Relaxed structures: P-3m1 HfS2(0001) on I4/mcm SrS2(001)

10 cells of HfS2(0001) on 3 of SrS2(001), with [1-100] along [010]; the film is strained by +0.9% and −2.9% in the plane and +1.0% along its normal. The learned potential PET-MAD placed the film on the substrate, for up to three pairs of terminations. DFT then relaxed up to 6 Å on each side of the interface, with the rest of the substrate held and the rest of the film rigid, and the same atoms of each slab alone.

The interface (40 Hf, 140 S and 30 Sr atoms), relaxed in r2SCAN+rVV10:
210
Lattice="6.1029 0 0 0 18.3085 0 0 0 56" pbc="T T F"
S 2.316 0.745 6.854
S 3.786 5.364 6.853
S 2.316 6.848 6.854
S 3.786 11.467 6.853
S 2.316 12.951 6.854
S 3.786 17.57 6.853
Sr 3.056 3.053 8.477
Sr 0.003 6.098 8.469
Sr 3.056 9.156 8.477
Sr 0.003 12.201 8.469
Sr 3.056 15.259 8.477
Sr 0.003 18.304 8.469
S 0.743 2.308 10.324
S 5.358 3.8 10.331
S 0.743 8.41 10.324
S 5.358 9.903 10.331
S 0.743 14.513 10.324
S 5.358 16.006 10.331
S 3.799 0.743 10.429
S 2.304 5.358 10.429
S 3.799 6.846 10.429
S 2.304 11.46 10.429
S 3.799 12.949 10.429
S 2.304 17.563 10.429
Sr 0 0 12.298
Sr 3.051 3.051 12.298
Sr 0 6.103 12.298
Sr 3.051 9.154 12.298
Sr 0 12.206 12.298
Sr 3.051 15.257 12.298
S 2.308 0.743 14.207
S 5.359 2.308 14.207
S 0.743 3.795 14.207
S 3.795 5.359 14.207
S 2.308 6.846 14.207
S 5.359 8.411 14.207
S 0.743 9.898 14.207
S 3.795 11.462 14.207
S 2.308 12.949 14.207
S 5.359 14.514 14.207
S 0.743 16 14.207
S 3.795 17.565 14.207
Sr 0 0 16.115
Sr 3.051 3.051 16.115
Sr 0 6.103 16.115
Sr 3.051 9.154 16.115
Sr 0 12.206 16.115
Sr 3.051 15.257 16.115
S 3.795 0.743 18.024
S 0.743 2.308 18.024
S 5.359 3.795 18.024
S 2.308 5.359 18.024
S 3.795 6.846 18.024
S 0.743 8.411 18.024
S 5.359 9.898 18.024
S 2.308 11.462 18.024
S 3.795 12.949 18.024
S 0.743 14.514 18.024
S 5.359 16 18.024
S 2.308 17.565 18.024
Sr 0 0 19.933
Sr 3.051 3.051 19.933
Sr 0 6.103 19.933
Sr 3.051 9.154 19.933
Sr 0 12.206 19.933
Sr 3.051 15.257 19.933
S 2.31 0.747 21.803
S 3.799 5.354 21.781
S 2.321 6.858 21.778
S 3.784 11.448 21.772
S 2.309 12.956 21.775
S 3.797 17.555 21.804
S 5.357 2.309 21.92
S 0.757 3.794 21.894
S 5.351 8.414 21.892
S 0.756 9.893 21.884
S 5.347 14.513 21.889
S 0.753 15.992 21.92
Sr 0.04 6.108 23.717
Sr 6.074 12.198 23.698
Sr 3.053 3.092 23.772
Sr 3.052 9.164 23.767
Sr 3.059 15.203 23.779
Sr 0.007 18.302 23.781
S 3.774 0.765 25.34
S 3.877 6.848 25.305
S 2.224 11.485 25.308
S 2.343 17.529 25.35
S 2.321 5.437 25.38
S 3.814 12.857 25.374
S 3.067 0.078 28.523
S 0.007 1.903 28.47
S 3.069 3.73 28.484
S 0.008 5.568 28.472
S 3.062 7.404 28.508
S 0.007 9.228 28.471
S 3.073 11.045 28.503
S 0.02 12.887 28.462
S 3.067 14.736 28.469
S 0.008 16.563 28.462
Hf 1.017 0.075 29.943
Hf 1.011 3.74 29.927
Hf 4.058 5.568 29.938
Hf 1.012 7.396 29.939
Hf 1.017 11.063 29.937
Hf 4.063 12.889 29.917
Hf 1.011 14.724 29.917
Hf 4.058 16.557 29.945
Hf 4.06 1.904 29.957
Hf 4.06 9.229 29.962
S 5.07 0.073 31.403
S 2 1.914 31.396
S 5.067 3.739 31.394
S 2.004 5.561 31.39
S 5.066 7.393 31.401
S 1.998 9.231 31.4
S 5.072 11.072 31.394
S 2.014 12.901 31.377
S 5.066 14.716 31.379
S 2 16.542 31.391
S 2.991 0.075 34.392
S 6.043 1.906 34.392
S 2.991 3.737 34.392
S 6.043 5.568 34.392
S 2.991 7.399 34.392
S 6.043 9.229 34.392
S 2.991 11.06 34.392
S 6.043 12.891 34.392
S 2.991 14.722 34.392
S 6.043 16.553 34.392
Hf 0.944 0.076 35.847
Hf 3.995 1.907 35.847
Hf 0.944 3.738 35.847
Hf 3.995 5.569 35.847
Hf 0.944 7.399 35.847
Hf 3.995 9.23 35.847
Hf 0.944 11.061 35.847
Hf 3.995 12.892 35.847
Hf 0.944 14.723 35.847
Hf 3.995 16.554 35.847
S 4.993 0.076 37.302
S 1.942 1.907 37.302
S 4.993 3.738 37.302
S 1.942 5.569 37.302
S 4.993 7.399 37.302
S 1.942 9.23 37.302
S 4.993 11.061 37.302
S 1.942 12.892 37.302
S 4.993 14.723 37.302
S 1.942 16.554 37.302
S 2.991 0.075 40.335
S 6.043 1.906 40.335
S 2.991 3.737 40.335
S 6.043 5.568 40.335
S 2.991 7.399 40.335
S 6.043 9.229 40.335
S 2.991 11.06 40.335
S 6.043 12.891 40.335
S 2.991 14.722 40.335
S 6.043 16.553 40.335
Hf 0.944 0.076 41.79
Hf 3.995 1.907 41.79
Hf 0.944 3.738 41.79
Hf 3.995 5.569 41.79
Hf 0.944 7.399 41.79
Hf 3.995 9.23 41.79
Hf 0.944 11.061 41.79
Hf 3.995 12.892 41.79
Hf 0.944 14.723 41.79
Hf 3.995 16.554 41.79
S 4.993 0.076 43.245
S 1.942 1.907 43.245
S 4.993 3.738 43.245
S 1.942 5.569 43.245
S 4.993 7.399 43.245
S 1.942 9.23 43.245
S 4.993 11.061 43.245
S 1.942 12.892 43.245
S 4.993 14.723 43.245
S 1.942 16.554 43.245
S 2.929 0.071 46.25
S 5.981 1.902 46.25
S 2.929 3.733 46.25
S 5.981 5.564 46.25
S 2.929 7.395 46.25
S 5.981 9.226 46.25
S 2.929 11.056 46.25
S 5.981 12.887 46.25
S 2.929 14.718 46.25
S 5.981 16.549 46.25
Hf 0.878 0.066 47.702
Hf 3.929 1.897 47.702
Hf 0.878 3.728 47.702
Hf 3.929 5.559 47.702
Hf 0.878 7.39 47.702
Hf 3.929 9.221 47.702
Hf 0.878 11.051 47.702
Hf 3.929 12.882 47.702
Hf 0.878 14.713 47.702
Hf 3.929 16.544 47.702
S 4.927 0.073 49.156
S 1.875 1.903 49.156
S 4.927 3.734 49.156
S 1.875 5.565 49.156
S 4.927 7.396 49.156
S 1.875 9.227 49.156
S 4.927 11.058 49.156
S 1.875 12.889 49.156
S 4.927 14.719 49.156
S 1.875 16.55 49.156

The strained slab of P-3m1 HfS2(0001) alone (40 Hf and 80 S atoms), relaxed in r2SCAN+rVV10:
120
Lattice="6.1029 0 0 0 18.3085 0 0 0 34.56" pbc="T T F"
S 3.072 0.078 6.947
S 0.02 1.91 6.946
S 3.071 3.74 6.947
S 0.021 5.57 6.948
S 3.071 7.401 6.947
S 0.02 9.232 6.947
S 3.072 11.062 6.947
S 0.02 12.894 6.946
S 3.072 14.726 6.948
S 0.018 16.556 6.947
Hf 1.02 0.076 8.398
Hf 4.071 1.907 8.401
Hf 1.02 3.739 8.402
Hf 4.071 5.568 8.401
Hf 1.019 7.401 8.401
Hf 4.072 9.23 8.402
Hf 1.02 11.062 8.399
Hf 4.071 12.893 8.4
Hf 1.019 14.723 8.399
Hf 4.07 16.555 8.404
S 5.07 0.08 9.852
S 2.018 1.909 9.851
S 5.069 3.741 9.852
S 2.017 5.572 9.852
S 5.069 7.403 9.852
S 2.017 9.234 9.852
S 5.069 11.065 9.851
S 2.017 12.895 9.85
S 5.069 14.726 9.851
S 2.017 16.557 9.852
S 2.977 0.072 12.85
S 6.028 1.902 12.85
S 2.977 3.733 12.85
S 6.028 5.564 12.85
S 2.977 7.395 12.85
S 6.028 9.226 12.85
S 2.977 11.057 12.85
S 6.028 12.888 12.85
S 2.977 14.718 12.85
S 6.028 16.549 12.85
Hf 0.929 0.072 14.305
Hf 3.981 1.903 14.305
Hf 0.929 3.734 14.305
Hf 3.981 5.565 14.305
Hf 0.929 7.396 14.305
Hf 3.981 9.226 14.305
Hf 0.929 11.057 14.305
Hf 3.981 12.888 14.305
Hf 0.929 14.719 14.305
Hf 3.981 16.55 14.305
S 4.978 0.072 15.76
S 1.927 1.903 15.76
S 4.978 3.734 15.76
S 1.927 5.565 15.76
S 4.978 7.396 15.76
S 1.927 9.227 15.76
S 4.978 11.057 15.76
S 1.927 12.888 15.76
S 4.978 14.719 15.76
S 1.927 16.55 15.76
S 2.977 0.072 18.793
S 6.028 1.902 18.793
S 2.977 3.733 18.793
S 6.028 5.564 18.793
S 2.977 7.395 18.793
S 6.028 9.226 18.793
S 2.977 11.057 18.793
S 6.028 12.888 18.793
S 2.977 14.718 18.793
S 6.028 16.549 18.793
Hf 0.929 0.072 20.247
Hf 3.981 1.903 20.247
Hf 0.929 3.734 20.247
Hf 3.981 5.565 20.247
Hf 0.929 7.396 20.247
Hf 3.981 9.226 20.247
Hf 0.929 11.057 20.247
Hf 3.981 12.888 20.247
Hf 0.929 14.719 20.247
Hf 3.981 16.55 20.247
S 4.978 0.072 21.702
S 1.927 1.903 21.702
S 4.978 3.734 21.702
S 1.927 5.565 21.702
S 4.978 7.396 21.702
S 1.927 9.227 21.702
S 4.978 11.057 21.702
S 1.927 12.888 21.702
S 4.978 14.719 21.702
S 1.927 16.55 21.702
S 2.915 0.068 24.708
S 5.966 1.899 24.708
S 2.915 3.729 24.708
S 5.966 5.56 24.708
S 2.915 7.391 24.708
S 5.966 9.222 24.708
S 2.915 11.053 24.708
S 5.966 12.884 24.708
S 2.915 14.715 24.708
S 5.966 16.545 24.708
Hf 0.863 0.063 26.16
Hf 3.915 1.893 26.16
Hf 0.863 3.724 26.16
Hf 3.915 5.555 26.16
Hf 0.863 7.386 26.16
Hf 3.915 9.217 26.16
Hf 0.863 11.048 26.16
Hf 3.915 12.879 26.16
Hf 0.863 14.709 26.16
Hf 3.915 16.54 26.16
S 4.912 0.069 27.614
S 1.861 1.9 27.614
S 4.912 3.731 27.614
S 1.861 5.561 27.614
S 4.912 7.392 27.614
S 1.861 9.223 27.614
S 4.912 11.054 27.614
S 1.861 12.885 27.614
S 4.912 14.716 27.614
S 1.861 16.547 27.614
